Relaxed surfaces of Pd3Ag2S (P4132)

Miller indices refer to the conventional cell with roughly a = 7.2 Å. A slab's termination, or an adsorbate's site, needn't be the most stable one. Unless it was free, the lattice is the bulk crystal's, which may come from another functional.

A (211) slab (24 Ag, 36 Pd and 12 S atoms), relaxed in r2SCAN:
72
Lattice="10.3009 0 0 0 12.616 0 0 0 23.0759" pbc="T T F"
Pd 7.686 3.365 7.596
S 6.454 11.099 7.561
Ag 9.539 1.217 7.667
Pd 8.759 11.077 7.702
Pd 1.123 11.535 7.754
Ag 0.047 3.907 8.014
Pd 5.579 9.04 8.087
S 2.585 0.603 8.176
S 5.104 6.787 8.349
Ag 8.302 8.382 8.301
Pd 4.338 11.705 8.301
Ag 2.704 9.26 8.411
Ag 2.666 4.551 8.574
Pd 6.969 0.466 8.747
Pd 0.702 6.813 8.66
Ag 8.379 5.7 8.855
S 6.32 2.599 9.216
Pd 4.108 2.007 9.258
Pd 5.492 4.729 9.391
Ag 0.159 9.591 9.399
Pd 1.333 1.905 9.662
Ag 9.731 12.296 9.93
Pd 3.461 6.9 9.975
Pd 7.194 10.55 9.974
Pd 8.581 2.558 10.078
Pd 6.401 7.367 10.278
Pd 2.281 11.809 10.284
Ag 4.429 9.795 10.495
Pd 0.328 4.735 10.628
S 1.32 6.823 10.843
Ag 5.119 12.41 10.916
Pd 9.352 7.513 11.017
Ag 3.123 3.929 11.146
Ag 7.704 4.965 11.412
S 0.104 2.628 11.538
Pd 5.909 2.628 11.538
Pd 1.884 8.936 11.538
S 7.563 8.936 11.538
Ag 7.704 0.292 11.664
Ag 3.123 1.328 11.929
Pd 9.352 10.359 12.059
Ag 5.119 5.463 12.16
S 1.32 11.049 12.233
Pd 0.328 0.522 12.448
Ag 4.429 8.078 12.581
Pd 2.281 6.063 12.792
Pd 6.401 10.506 12.798
Pd 8.581 2.699 12.998
Ag 9.731 5.576 13.146
Pd 7.194 7.322 13.102
Pd 3.461 10.972 13.101
Pd 1.333 3.352 13.414
Pd 5.492 0.528 13.685
Ag 0.159 8.281 13.677
Pd 4.108 3.25 13.817
S 6.32 2.658 13.86
Ag 8.379 12.173 14.221
Pd 6.969 4.79 14.329
Pd 0.702 11.06 14.416
Ag 2.666 0.706 14.501
Ag 2.704 8.613 14.665
S 5.104 11.086 14.727
Pd 4.338 6.168 14.775
Ag 8.302 9.491 14.775
S 2.585 4.654 14.9
Pd 5.579 8.832 14.989
Ag 0.047 1.35 15.062
Pd 1.123 6.337 15.322
Ag 9.539 4.04 15.409
Pd 8.759 6.796 15.374
Pd 7.686 1.891 15.48
S 6.454 6.774 15.515

A (211) slab with OH added as an adsorbate (24 Ag, 1 H, 1 O, 36 Pd and 12 S atoms), relaxed in r2SCAN with the first 44 atoms held:
74
Lattice="10.3009 0 0 0 12.616 0 0 0 23.0759" pbc="T T F"
Pd 7.686 3.365 6.346
S 6.454 11.099 6.311
Ag 9.539 1.217 6.417
Pd 8.759 11.077 6.452
Pd 1.123 11.535 6.504
Ag 0.047 3.907 6.764
Pd 5.579 9.04 6.837
S 2.585 0.603 6.926
S 5.104 6.787 7.099
Ag 8.302 8.382 7.051
Pd 4.338 11.705 7.051
Ag 2.704 9.26 7.161
Ag 2.666 4.551 7.324
Pd 0.702 6.813 7.41
Pd 6.969 0.466 7.497
Ag 8.379 5.7 7.605
Pd 4.108 2.007 8.008
S 6.32 2.599 7.966
Pd 5.492 4.729 8.141
Ag 0.159 9.591 8.149
Pd 1.333 1.905 8.412
Pd 3.461 6.9 8.725
Pd 7.194 10.55 8.724
Ag 9.731 12.296 8.68
Pd 8.581 2.558 8.828
Pd 6.401 7.367 9.028
Pd 2.281 11.809 9.034
Ag 4.429 9.795 9.245
Pd 0.328 4.735 9.378
S 1.32 6.823 9.593
Ag 5.119 12.41 9.666
Pd 9.352 7.513 9.767
Ag 3.123 3.929 9.896
Ag 7.704 4.965 10.162
S 0.104 2.628 10.288
Pd 5.909 2.628 10.288
Pd 1.884 8.936 10.288
S 7.563 8.936 10.288
Ag 7.704 0.292 10.414
Ag 3.123 1.328 10.679
Pd 9.352 10.359 10.809
Ag 5.119 5.463 10.91
S 1.32 11.049 10.983
Pd 0.328 0.522 11.198
Ag 4.423 8.074 11.329
Pd 2.282 6.052 11.542
Pd 6.408 10.51 11.549
Pd 8.615 2.722 11.76
Pd 7.191 7.315 11.842
Ag 9.726 5.535 11.92
Pd 3.454 10.926 11.859
Pd 1.358 3.329 12.147
Pd 5.477 0.53 12.407
Ag 0.161 8.261 12.414
S 6.342 2.641 12.602
Pd 4.128 3.226 12.603
Ag 8.321 12.248 12.974
Pd 6.976 4.791 13.078
Ag 2.697 0.671 13.241
Pd 0.683 10.998 13.153
Ag 2.705 8.598 13.426
Pd 4.346 6.16 13.521
Ag 8.313 9.533 13.497
S 5.108 11.098 13.473
S 2.588 4.653 13.63
Pd 5.581 8.836 13.725
Ag 0.099 1.276 13.807
Pd 1.133 6.34 14.076
Pd 8.76 6.849 14.111
Pd 7.658 2.076 14.281
Ag 9.597 4.152 14.277
S 6.457 6.782 14.259
O 9.322 2.125 15.581
H 9.245 1.695 16.437

A (211) slab with OH added as an adsorbate (24 Ag, 1 H, 1 O, 36 Pd and 12 S atoms), relaxed in r2SCAN with the first 44 atoms held:
74
Lattice="10.3009 0 0 0 12.616 0 0 0 23.0759" pbc="T T F"
Pd 7.686 3.365 6.346
S 6.454 11.099 6.311
Ag 9.539 1.217 6.417
Pd 8.759 11.077 6.452
Pd 1.123 11.535 6.504
Ag 0.047 3.907 6.764
Pd 5.579 9.04 6.837
S 2.585 0.603 6.926
S 5.104 6.787 7.099
Ag 8.302 8.382 7.051
Pd 4.338 11.705 7.051
Ag 2.704 9.26 7.161
Ag 2.666 4.551 7.324
Pd 0.702 6.813 7.41
Pd 6.969 0.466 7.497
Ag 8.379 5.7 7.605
Pd 4.108 2.007 8.008
S 6.32 2.599 7.966
Pd 5.492 4.729 8.141
Ag 0.159 9.591 8.149
Pd 1.333 1.905 8.412
Pd 3.461 6.9 8.725
Pd 7.194 10.55 8.724
Ag 9.731 12.296 8.68
Pd 8.581 2.558 8.828
Pd 6.401 7.367 9.028
Pd 2.281 11.809 9.034
Ag 4.429 9.795 9.245
Pd 0.328 4.735 9.378
S 1.32 6.823 9.593
Ag 5.119 12.41 9.666
Pd 9.352 7.513 9.767
Ag 3.123 3.929 9.896
Ag 7.704 4.965 10.162
S 0.104 2.628 10.288
Pd 5.909 2.628 10.288
Pd 1.884 8.936 10.288
S 7.563 8.936 10.288
Ag 7.704 0.292 10.414
Ag 3.123 1.328 10.679
Pd 9.352 10.359 10.809
Ag 5.119 5.463 10.91
S 1.32 11.049 10.983
Pd 0.328 0.522 11.198
Ag 4.44 8.068 11.301
Pd 6.394 10.518 11.535
Pd 2.23 6.056 11.565
Pd 8.584 2.702 11.756
Pd 7.245 7.32 11.872
Pd 3.451 10.959 11.873
Ag 9.698 5.563 11.963
Pd 1.323 3.329 12.157
Pd 5.483 0.538 12.431
Ag 0.158 8.225 12.385
S 6.329 2.663 12.61
Pd 4.125 3.279 12.56
Ag 8.37 12.189 12.973
Pd 7.002 4.802 13.078
Ag 2.667 0.708 13.248
Pd 0.683 11.051 13.158
Ag 2.706 8.605 13.377
Pd 4.321 6.207 13.498
Ag 8.306 9.52 13.477
S 5.114 11.093 13.482
S 2.556 4.688 13.596
Pd 5.58 8.826 13.702
Ag 0.046 1.343 13.816
Pd 7.687 1.903 14.242
Ag 9.545 4.025 14.202
Pd 1.147 6.303 14.248
S 6.441 6.759 14.241
Pd 8.707 6.872 14.275
H 0.156 8.391 15.405
O 10.285 7.452 15.536

A (211) slab with O2H added as an adsorbate (24 Ag, 1 H, 2 O, 36 Pd and 12 S atoms), relaxed in r2SCAN with the first 44 atoms held:
75
Lattice="10.3009 0 0 0 12.616 0 0 0 23.0759" pbc="T T F"
Pd 7.686 3.365 6.346
S 6.454 11.099 6.311
Ag 9.539 1.217 6.417
Pd 8.759 11.077 6.452
Pd 1.123 11.535 6.504
Ag 0.047 3.907 6.764
Pd 5.579 9.04 6.837
S 2.585 0.603 6.926
S 5.104 6.787 7.099
Ag 8.302 8.382 7.051
Pd 4.338 11.705 7.051
Ag 2.704 9.26 7.161
Ag 2.666 4.551 7.324
Pd 0.702 6.813 7.41
Pd 6.969 0.466 7.497
Ag 8.379 5.7 7.605
Pd 4.108 2.007 8.008
S 6.32 2.599 7.966
Pd 5.492 4.729 8.141
Ag 0.159 9.591 8.149
Pd 1.333 1.905 8.412
Pd 3.461 6.9 8.725
Pd 7.194 10.55 8.724
Ag 9.731 12.296 8.68
Pd 8.581 2.558 8.828
Pd 6.401 7.367 9.028
Pd 2.281 11.809 9.034
Ag 4.429 9.795 9.245
Pd 0.328 4.735 9.378
S 1.32 6.823 9.593
Ag 5.119 12.41 9.666
Pd 9.352 7.513 9.767
Ag 3.123 3.929 9.896
Ag 7.704 4.965 10.162
S 0.104 2.628 10.288
Pd 5.909 2.628 10.288
Pd 1.884 8.936 10.288
S 7.563 8.936 10.288
Ag 7.704 0.292 10.414
Ag 3.123 1.328 10.679
Pd 9.352 10.359 10.809
Ag 5.119 5.463 10.91
S 1.32 11.049 10.983
Pd 0.328 0.522 11.198
Ag 4.42 8.073 11.327
Pd 2.281 6.043 11.541
Pd 6.402 10.504 11.549
Pd 8.619 2.715 11.773
Pd 7.189 7.316 11.846
Ag 9.728 5.544 11.91
Pd 3.456 10.936 11.854
Pd 1.354 3.321 12.159
Pd 5.477 0.526 12.408
Ag 0.16 8.263 12.414
S 6.357 2.637 12.608
Pd 4.135 3.226 12.599
Ag 8.337 12.208 12.955
Pd 6.967 4.79 13.071
Ag 2.673 0.679 13.24
Pd 0.697 10.999 13.154
Ag 2.701 8.601 13.424
Pd 4.343 6.164 13.518
Ag 8.306 9.513 13.502
S 5.103 11.097 13.475
S 2.592 4.648 13.631
Pd 5.571 8.837 13.728
Ag 0.068 1.307 13.807
Pd 1.133 6.336 14.073
Pd 8.764 6.841 14.114
Ag 9.565 4.123 14.226
S 6.461 6.783 14.247
Pd 7.65 1.973 14.279
O 9.098 1.552 15.724
O 9.45 2.866 16.313
H 10.248 2.632 16.807

A (211) slab with O2H added as an adsorbate (24 Ag, 1 H, 2 O, 36 Pd and 12 S atoms), relaxed in r2SCAN with the first 44 atoms held:
75
Lattice="10.3009 0 0 0 12.616 0 0 0 23.0759" pbc="T T F"
Pd 7.686 3.365 6.346
S 6.454 11.099 6.311
Ag 9.539 1.217 6.417
Pd 8.759 11.077 6.452
Pd 1.123 11.535 6.504
Ag 0.047 3.907 6.764
Pd 5.579 9.04 6.837
S 2.585 0.603 6.926
S 5.104 6.787 7.099
Ag 8.302 8.382 7.051
Pd 4.338 11.705 7.051
Ag 2.704 9.26 7.161
Ag 2.666 4.551 7.324
Pd 0.702 6.813 7.41
Pd 6.969 0.466 7.497
Ag 8.379 5.7 7.605
Pd 4.108 2.007 8.008
S 6.32 2.599 7.966
Pd 5.492 4.729 8.141
Ag 0.159 9.591 8.149
Pd 1.333 1.905 8.412
Pd 3.461 6.9 8.725
Pd 7.194 10.55 8.724
Ag 9.731 12.296 8.68
Pd 8.581 2.558 8.828
Pd 6.401 7.367 9.028
Pd 2.281 11.809 9.034
Ag 4.429 9.795 9.245
Pd 0.328 4.735 9.378
S 1.32 6.823 9.593
Ag 5.119 12.41 9.666
Pd 9.352 7.513 9.767
Ag 3.123 3.929 9.896
Ag 7.704 4.965 10.162
S 0.104 2.628 10.288
Pd 5.909 2.628 10.288
Pd 1.884 8.936 10.288
S 7.563 8.936 10.288
Ag 7.704 0.292 10.414
Ag 3.123 1.328 10.679
Pd 9.352 10.359 10.809
Ag 5.119 5.463 10.91
S 1.32 11.049 10.983
Pd 0.328 0.522 11.198
Ag 4.425 8.076 11.33
Pd 2.285 6.058 11.54
Pd 6.409 10.51 11.553
Pd 8.623 2.704 11.781
Pd 7.192 7.312 11.844
Ag 9.726 5.536 11.923
Pd 3.453 10.922 11.86
Pd 1.358 3.342 12.149
Pd 5.474 0.523 12.403
Ag 0.164 8.263 12.418
S 6.359 2.622 12.594
Pd 4.137 3.219 12.603
Ag 8.315 12.281 12.992
Pd 6.972 4.785 13.069
Ag 2.695 0.665 13.244
Pd 0.676 11.012 13.152
Ag 2.707 8.598 13.431
Pd 4.345 6.159 13.521
Ag 8.316 9.547 13.492
S 5.104 11.094 13.476
S 2.596 4.642 13.642
Pd 5.583 8.834 13.727
Ag 0.094 1.33 13.784
Pd 1.14 6.333 14.076
Pd 8.767 6.851 14.113
S 6.464 6.779 14.244
Pd 7.655 2.161 14.338
Ag 9.609 4.147 14.287
O 8.925 2.473 15.931
O 9.954 1.416 16.1
H 0.265 1.872 16.694

A (111) slab (24 Ag, 36 Pd and 12 S atoms), relaxed in r2SCAN with the first 32 atoms held:
72
Lattice="10.3009 0 0 5.1505 8.9209 0 0 0 27.7883" pbc="T T F"
Pd 7.367 0.866 11.405
Pd 2.217 2.108 11.405
Pd 5.867 5.947 11.405
S 10.301 5.947 11.405
Ag 5.15 2.974 11.619
Ag 4.546 0.349 12.178
Ag 7.726 3.763 12.178
Ag 3.179 4.809 12.178
Pd 10.659 4.253 12.923
Pd 8.655 6.484 12.923
Pd 11.589 7.105 12.923
Pd 1.858 0 13.508
S 7.726 0 13.508
Pd 9.372 1.609 13.508
S 1.288 2.23 13.508
S 6.438 6.691 13.508
Pd 4.221 7.312 13.508
Pd 6.438 1.816 14.093
Pd 3.504 2.437 14.093
Pd 5.509 4.667 14.093
Ag 8.33 4.112 14.838
Ag 12.876 5.158 14.838
Ag 9.697 8.572 14.838
Ag 10.301 5.947 15.397
S 5.15 2.974 15.611
Pd 11.018 2.974 15.611
Pd 7.367 6.813 15.611
Pd 12.518 8.055 15.611
Ag 0 0 15.825
Ag 2.575 0.789 16.383
Ag 8.33 1.836 16.383
Ag 4.546 6.296 16.383
S 0 0 7.427
Pd 8.727 0.535 8.956
Pd 1.25 1.096 8.956
Pd 5.474 7.29 8.956
S 6.454 0.758 9.096
S 2.58 2.953 9.096
S 6.418 5.21 9.096
Pd 4.262 1.394 9.501
Pd 6.962 2.994 9.501
Pd 4.227 4.532 9.501
Pd 11.675 4.643 10.123
Pd 8.485 5.409 10.123
Pd 10.743 7.789 10.123
Ag 9.674 2.693 10.484
Ag 13.433 7.031 10.484
Ag 7.796 8.117 10.484
Ag 0 0 11.31
Pd 5.548 1.251 17.088
Pd 3.46 3.491 17.088
Pd 6.444 4.179 17.088
Pd 9.361 4.361 17.604
Pd 12.145 5.926 17.604
Pd 9.397 7.555 17.604
S 11.553 3.619 17.798
S 7.658 6.027 17.798
S 11.692 8.196 17.798
Pd 10.592 1.56 18.195
Pd 6.356 7.888 18.195
Pd 13.954 8.393 18.195
Ag 3.012 1.203 19.106
Ag 7.753 2.007 19.106
Ag 4.687 5.711 19.106
Ag 5.15 2.974 19.407
Pd 5.581 0.019 19.722
Pd 2.376 4.079 19.722
Pd 7.494 4.823 19.722
Ag 10.301 5.947 19.896
Ag 9.9 3.274 20.306
Ag 12.816 6.937 20.306
Ag 8.186 7.631 20.306

A (111) slab (24 Ag, 36 Pd and 12 S atoms), relaxed in r2SCAN with the first 29 atoms held:
72
Lattice="10.3009 0 0 5.1505 8.9209 0 0 0 26.8019" pbc="T T F"
Ag 10.301 5.947 11.191
S 5.15 2.974 11.405
Pd 11.018 2.974 11.405
Pd 7.367 6.813 11.405
Pd 12.518 8.055 11.405
Ag 0 0 11.619
Ag 2.575 0.789 12.178
Ag 8.33 1.836 12.178
Ag 4.546 6.296 12.178
Pd 5.509 1.28 12.923
Pd 3.504 3.51 12.923
Pd 6.438 4.131 12.923
S 11.589 3.717 13.508
Pd 9.372 4.338 13.508
S 7.726 5.947 13.508
Pd 12.159 5.947 13.508
Pd 9.372 7.557 13.508
S 11.589 8.177 13.508
Pd 10.659 1.694 14.093
Pd 6.438 7.764 14.093
Pd 13.805 8.384 14.093
Ag 3.179 1.138 14.838
Ag 7.726 2.184 14.838
Ag 4.546 5.599 14.838
Ag 5.15 2.974 15.397
S 0 0 15.611
Pd 5.867 0 15.611
Pd 2.217 3.84 15.611
Pd 7.367 5.081 15.611
S 10.301 5.947 7.18
Pd 6.915 0.967 7.39
Pd 2.53 2.449 7.39
Pd 6.006 5.505 7.39
Ag 5.15 2.974 7.839
Ag 4.278 0.262 7.956
Ag 7.935 3.574 7.956
Ag 3.238 5.085 7.956
Pd 10.693 4.316 8.755
Pd 8.692 6.424 8.755
Pd 11.518 7.102 8.755
S 11.502 2.239 9.175
S 6.489 6.762 9.175
S 12.912 8.841 9.175
Pd 1.852 0.054 9.434
Pd 9.328 1.577 9.434
Pd 4.271 7.29 9.434
Pd 6.486 1.7 10.049
Pd 3.38 2.454 10.049
Pd 5.585 4.767 10.049
Ag 8.33 4.11 10.629
Ag 12.878 5.159 10.629
Ag 9.695 8.573 10.629
Ag 10.301 5.947 15.683
Ag 9.72 3.351 16.237
Ag 12.84 6.742 16.237
Ag 8.343 7.749 16.237
Pd 8.462 0.484 17.021
Pd 1.339 1.351 17.021
Pd 5.651 7.086 17.021
Pd 4.177 1.426 17.535
Pd 6.978 2.905 17.535
Pd 4.296 4.591 17.535
S 6.338 0.693 17.996
S 2.581 3.085 17.996
Pd 11.507 4.941 18.044
S 6.532 5.143 17.996
Pd 8.826 5.406 18.044
Pd 10.57 7.495 18.044
Ag 9.581 2.721 18.793
Ag 13.455 6.937 18.793
Ag 7.866 8.184 18.793
Ag 0 0 19.042

A (100) slab (16 Ag, 24 Pd and 8 S atoms), relaxed in r2SCAN:
48
Lattice="7.2839 0 0 0 7.2839 0 0 0 28.1607" pbc="T T F"
S 0.892 4.471 7.444
Ag 2.386 1.413 7.544
Pd 6.905 2.574 7.589
Pd 5.02 0.719 7.951
Ag 4.258 3.452 8.129
Pd 2.491 5.855 8.415
Pd 6.594 5.092 9.034
Ag 0.41 0.441 9.154
S 4.586 6.228 9.283
Pd 1.632 3.372 9.428
Ag 5.837 2.274 10.116
Pd 3.286 0.752 10.202
Pd 4.108 4.594 10.9
Ag 1.382 5.912 10.979
S 2.748 2.723 11.306
Pd 5.799 6.829 11.253
Pd 0.936 1.433 11.935
Ag 6.907 4.051 11.853
Pd 4.563 2.239 12.672
Ag 3.223 6.829 12.759
S 6.331 0.824 13.108
Pd 2.248 3.999 13.179
Ag 5.07 5.014 13.638
Pd 0.387 6.316 13.717
Pd 6.897 2.674 14.444
Ag 2.214 1.372 14.522
Pd 5.036 0.357 14.981
S 0.953 4.466 15.052
Ag 4.061 3.187 15.402
Pd 2.721 5.881 15.489
Pd 6.348 5.074 16.226
Ag 0.377 0.409 16.308
Pd 1.485 3.187 16.908
S 4.536 6.364 16.854
Ag 5.902 2.27 17.182
Pd 3.176 0.953 17.26
Pd 3.998 4.394 17.959
Ag 1.447 5.916 18.044
Pd 5.652 7.014 18.733
S 2.698 2.586 18.877
Ag 6.874 4.083 19.006
Pd 0.69 1.45 19.127
Pd 4.793 2.213 19.745
Ag 3.026 7.094 20.032
Pd 2.264 4.361 20.209
Ag 4.897 5.055 20.617
Pd 0.379 6.216 20.572
S 6.392 0.829 20.717

A (211) slab (32 Ag, 48 Pd and 16 S atoms), relaxed in r2SCAN:
96
Lattice="10.3009 0 0 0 12.616 0 0 0 26.0495" pbc="T T F"
S 6.46 11.056 7.525
Pd 7.694 3.374 7.551
Ag 9.513 1.187 7.682
Pd 8.77 11.031 7.685
Pd 1.13 11.466 7.744
Pd 5.622 8.993 8.098
S 2.589 0.528 8.172
Ag 0.035 3.886 8.168
Ag 8.342 8.34 8.327
Pd 4.324 11.618 8.278
S 5.125 6.758 8.388
Ag 2.716 9.181 8.37
Ag 2.67 4.521 8.641
Pd 0.658 6.777 8.622
Pd 6.919 0.45 8.674
Ag 8.358 5.665 8.93
S 6.279 2.597 9.129
Pd 4.07 1.991 9.241
Ag 0.196 9.549 9.434
Pd 5.509 4.724 9.462
Pd 1.32 1.824 9.634
Pd 7.208 10.548 9.941
Ag 9.731 12.232 9.925
Pd 3.51 6.879 10.048
Pd 8.483 2.528 10.058
Pd 6.419 7.335 10.334
Pd 2.265 11.75 10.294
Ag 4.41 9.724 10.487
Pd 0.459 4.737 10.815
S 1.326 6.868 10.758
Ag 5.091 12.364 10.847
Pd 9.402 7.477 11.106
Ag 3.196 3.984 11.229
S 0.024 2.554 11.432
Pd 5.885 2.635 11.485
Ag 7.769 4.936 11.499
S 7.625 8.932 11.505
Ag 7.663 0.275 11.573
Pd 1.881 8.92 11.659
Ag 3.133 1.343 11.899
Pd 9.356 10.368 12.141
Ag 5.191 5.513 12.266
S 1.289 11.053 12.281
Pd 0.307 0.507 12.471
Ag 4.549 8.134 12.685
Pd 2.237 6.282 12.831
Pd 6.397 10.419 12.757
Pd 3.495 11.052 12.977
Pd 8.646 2.616 13.072
Pd 7.387 7.385 13.218
Pd 1.246 3.249 13.292
Ag 9.699 5.534 13.364
Pd 5.458 0.545 13.578
S 6.439 2.615 13.768
Ag 0.041 8.155 13.784
Pd 4.205 3.299 13.909
Ag 8.284 12.325 14.151
Pd 7.032 4.747 14.391
Ag 2.512 0.777 14.476
S 2.475 4.736 14.544
Ag 2.619 8.732 14.551
Pd 0.735 11.033 14.564
S 5.174 11.113 14.617
Ag 8.346 9.683 14.82
Pd 4.251 6.19 14.944
Ag 10.242 1.303 15.203
Pd 5.609 8.93 15.235
S 6.477 6.799 15.292
Ag 9.561 3.943 15.563
Pd 1.269 6.332 15.716
Pd 7.416 1.917 15.755
Pd 8.66 6.788 16.002
Pd 3.333 11.139 15.992
Ag 4.58 1.436 16.124
Pd 2.057 3.119 16.109
Pd 6.47 11.844 16.416
Ag 5.346 4.118 16.616
Pd 0.358 8.944 16.587
Pd 9.221 11.677 16.809
S 1.128 11.07 16.92
Ag 3.207 8.003 17.12
Pd 1.769 0.601 17.375
Pd 5.809 6.89 17.428
Ag 7.82 9.146 17.408
Ag 7.867 4.487 17.68
Ag 3.192 5.327 17.722
S 10.275 6.909 17.661
Pd 9.474 2.05 17.772
S 7.74 0.523 17.878
Ag 5.186 9.782 17.882
Pd 0.472 4.674 17.952
Pd 6.28 2.201 18.305
Pd 3.619 2.636 18.365
Ag 4.362 12.481 18.368
S 1.309 2.611 18.524
Pd 2.544 10.293 18.499

A (221) slab (40 Ag, 60 Pd and 20 S atoms), relaxed in r2SCAN with the first 37 atoms held:
120
Lattice="10.3009 0 0 5.1505 15.4514 0 0 0 26.3787" pbc="T T F"
Ag 5.15 0.657 11.041
Pd 2.217 1.549 11.011
Ag 8.33 14.19 11.003
Pd 9.372 8.323 11.28
S 11.589 7.726 11.449
Pd 5.509 5.221 11.549
Ag 9.697 1.261 11.895
S 5.15 13.305 12.056
Pd 11.018 13.305 12.056
Ag 4.546 9.898 12.217
Pd 10.659 5.938 12.563
S 6.438 3.434 12.663
Pd 4.221 2.836 12.832
Ag 7.726 6.613 13.146
Pd 7.367 9.611 13.101
Ag 10.301 10.502 13.071
Ag 8.33 12.42 13.109
Pd 8.655 3.792 13.17
Pd 6.438 14.832 13.201
S 2.575 1.288 13.27
Pd 7.009 1.288 13.27
Pd 1.288 3.195 13.339
Ag 3.179 5.606 13.431
Pd 12.518 8.416 13.439
Ag 12.876 11.414 13.394
Pd 13.805 14.235 13.37
Ag 5.15 7.524 13.469
Pd 9.372 15.19 13.708
S 11.589 14.593 13.877
Pd 5.509 12.088 13.977
Ag 9.697 8.128 14.323
Pd 5.867 4.721 14.484
S 10.301 4.721 14.484
Ag 9.697 1.314 14.645
Pd 10.659 12.805 14.991
S 6.438 10.301 15.091
Pd 4.221 9.703 15.26
S 10.236 15.16 7.192
Ag 9.819 11.521 7.516
Pd 5.882 14.757 7.503
S 11.468 5.276 7.599
Pd 5.599 7.96 8.049
S 7.706 2.892 8.174
Ag 13.491 14.218 8.233
Pd 9.351 4.519 8.295
Pd 12.576 11.234 8.344
Ag 12.915 8.339 8.353
Ag 5.14 12.249 8.374
Pd 6.438 0.997 8.512
Ag 8.268 7.229 8.481
Pd 1.7 3.231 8.599
Pd 3.248 5.635 8.579
Pd 7.418 10.109 8.571
Ag 7.787 13.026 8.565
Pd 3.485 0.398 8.668
Ag 10.276 9.164 8.719
Pd 6.529 4.788 8.76
S 1.298 0.999 8.893
Pd 10.723 13.759 8.941
Pd 9.343 1.438 8.998
Ag 4.462 2.986 9.467
S 5.139 6.378 9.541
Ag 4.512 9.919 9.517
Pd 10.954 6.493 9.558
S 11.587 12.069 10.193
Pd 5.589 14.628 10.222
Pd 9.383 11.416 10.466
Pd 7.336 2.738 10.621
Ag 8.362 5.603 10.723
Ag 10.295 3.662 10.771
Pd 6.407 7.924 10.822
S 7.694 9.82 10.792
Pd 13.776 12.389 10.791
Ag 12.882 15.165 10.757
Pd 12.119 9.908 10.913
Ag 2.633 4.469 11.015
Pd 3.552 7.388 11.017
Pd 6.461 11.745 10.988
Ag 5.112 1.778 15.429
Ag 3.216 3.798 15.461
Pd 11.612 6.283 15.543
Pd 8.702 10.656 15.534
Ag 7.781 13.614 15.513
Pd 2.106 1.102 15.559
Pd 6.995 8.107 15.631
Ag 7.679 2.818 15.704
Pd 11.556 10.125 15.719
Pd 8.6 5.618 15.752
S 12.829 8.225 15.752
Ag 13.519 12.433 15.812
Ag 5.149 14.381 15.765
Pd 12.547 15.264 15.886
Pd 4.244 6.658 16.037
Pd 10.757 3.433 16.409
S 6.417 5.948 16.402
Ag 9.697 8.083 17.035
Pd 5.802 11.548 16.986
S 10.295 11.688 17.019
Ag 9.59 15.036 17.137
Pd 5.42 4.119 17.319
Pd 9.391 1.168 17.521
S 1.345 1.755 17.8
Pd 3.626 2.174 17.761
Ag 5.145 8.85 17.831
Pd 11.696 13.295 17.773
Pd 6.369 1.631 17.883
Ag 2.639 4.923 17.87
Pd 8.38 12.458 17.935
Pd 6.827 14.908 17.923
Pd 12.581 7.874 17.968
Ag 13.442 10.811 18.043
Ag 10.296 5.694 18.107
Ag 8.217 3.83 18.151
Pd 7.452 6.831 18.194
Ag 7.797 9.719 18.155
Pd 14.475 13.568 18.226
S 12.848 15.235 18.361
Pd 10.784 10.065 18.469
Ag 4.7 6.395 18.913
S 6.296 12.857 18.89

A (110) slab (16 Ag, 24 Pd and 8 S atoms), relaxed in r2SCAN with the first 17 atoms held:
48
Lattice="7.2839 0 0 0 10.3009 0 0 0 24.7009" pbc="T T F"
Pd 0.91 3.863 10.492
S 6.373 2.575 11.063
S 2.731 5.15 11.063
Pd 6.373 8.443 11.063
Pd 2.731 9.584 11.063
Pd 4.552 3.863 11.633
Pd 5.059 0.929 11.992
Pd 4.045 6.797 11.992
Ag 2.248 1.971 12.35
Ag 6.857 5.755 12.35
S 4.552 9.013 12.35
Ag 0.427 0 12.955
Ag 1.394 7.726 12.955
Pd 6.88 2.934 13.28
Pd 2.224 4.792 13.28
Pd 5.866 8.084 13.997
Pd 3.238 9.942 13.997
Ag 7.034 0.426 7.384
Ag 2.071 7.299 7.384
Ag 1.343 2.565 7.981
Ag 0.478 5.161 7.981
Pd 6.736 7.988 8.272
Pd 2.369 10.038 8.272
Pd 5.837 2.941 8.872
Pd 3.268 4.784 8.872
Ag 5.048 0.003 9.171
Ag 4.057 7.722 9.171
S 0.91 9.013 9.669
Ag 3.304 2.021 9.76
Ag 5.801 5.705 9.76
Pd 0.414 0.896 10.213
Pd 1.407 6.83 10.213
Ag 4.159 2.526 14.17
Ag 4.946 5.2 14.17
S 0.91 3.863 15.041
Ag 6.063 0.667 15.112
Ag 3.042 7.059 15.112
Pd 1.457 1.632 15.156
Pd 0.364 6.093 15.156
Pd 0.91 9.013 15.439
Pd 6.211 3.377 16.047
Pd 2.894 4.349 16.047
S 6.491 7.779 16.378
Pd 4.552 9.013 16.37
S 2.613 10.248 16.378
Pd 4.009 1.732 16.749
Pd 5.096 5.994 16.749
S 4.552 3.863 17.573
